Relaxed crystal structures

AgTaO3 (P4/mbm), relaxed in HSE06:
{"group": "P4/mbm", "cell": {"a": 5.55, "c": 3.961}, "sites": [["Ag", "2c", 0, 0.5, 0.5], ["Ta", "2a", 0, 0, 0], ["O", "2b", 0, 0, 0.5], ["O", "4g", 0.2106, 0.7106, 0]]}

PbHfO3 (P4/mbm), relaxed in HSE06:
{"group": "P4/mbm", "cell": {"a": 5.783, "c": 4.166}, "sites": [["Pb", "2c", 0, 0.5, 0.5], ["Hf", "2a", 0, 0, 0], ["O", "2b", 0, 0, 0.5], ["O", "4g", 0.2019, 0.7019, 0]]}

BaPoO3 (P4/mbm), relaxed in HSE06:
{"group": "P4/mbm", "cell": {"a": 6.162, "c": 4.44}, "sites": [["Ba", "2c", 0, 0.5, 0.5], ["Po", "2a", 0, 0, 0], ["O", "2b", 0, 0, 0.5], ["O", "4g", 0.1993, 0.6993, 0]]}

BaTeO3 (P21/m), relaxed in HSE06:
{"group": "P2_1/m", "cell": {"a": 4.605, "b": 5.977, "c": 7.331, "beta": 110.72}, "sites": [["Ba", "2e", 0.3477, 0.25, 0.6869], ["Te", "2e", 0.0789, 0.25, 0.1495], ["O", "2e", 0.4566, 0.25, 0.1102], ["O", "4f", 0.1498, 0.015, 0.3262]]}

BaTeO3 (R3m), relaxed in HSE06:
{"group": "R3m", "cell": {"a": 6.173, "c": 8.651}, "sites": [["Ba", "3a", 0, 0, 0], ["Te", "3a", 0, 0, 0.5501], ["O", "9b", 0.1536, -0.1536, 0.4443]]}

BaTeO3 (R3c), relaxed in HSE06:
{"group": "R3c", "cell": {"a": 6.549, "c": 14.56}, "sites": [["Ba", "6a", 0, 0, 0.28], ["Te", "6a", 0, 0, 0.0419], ["O", "18b", 0.031, 0.2598, 0.1084]]}

SrPoO3 (R3c), relaxed in HSE06:
{"group": "R3c", "cell": {"a": 6.009, "c": 16.606}, "sites": [["Sr", "6a", 0, 0, 0.285], ["Po", "6a", 0, 0, 0.0041], ["O", "18b", 0.0486, 0.32, 0.0619]]}

CaPoO3 (R3c), relaxed in HSE06:
{"group": "R3c", "cell": {"a": 5.782, "c": 16.213}, "sites": [["Ca", "6a", 0, 0, 0.292], ["Po", "6a", 0, 0, 0.0057], ["O", "18b", 0.035, 0.3348, 0.0634]]}

RaPoO3 (R3c), relaxed in r2SCAN:
{"group": "R3c", "cell": {"a": 6.433, "c": 15.193}, "sites": [["Ra", "6a", 0, 0, 0.274], ["Po", "6a", 0, 0, 0.0186], ["O", "18b", 0.1228, 0.3661, 0.1098]]}

RaPoO3 (R3c), relaxed in HSE06:
{"group": "R3c", "cell": {"a": 6.461, "c": 15.171}, "sites": [["Ra", "6a", 0, 0, 0.274], ["Po", "6a", 0, 0, 0.0161], ["O", "18b", 0.1188, 0.3735, 0.1088]]}
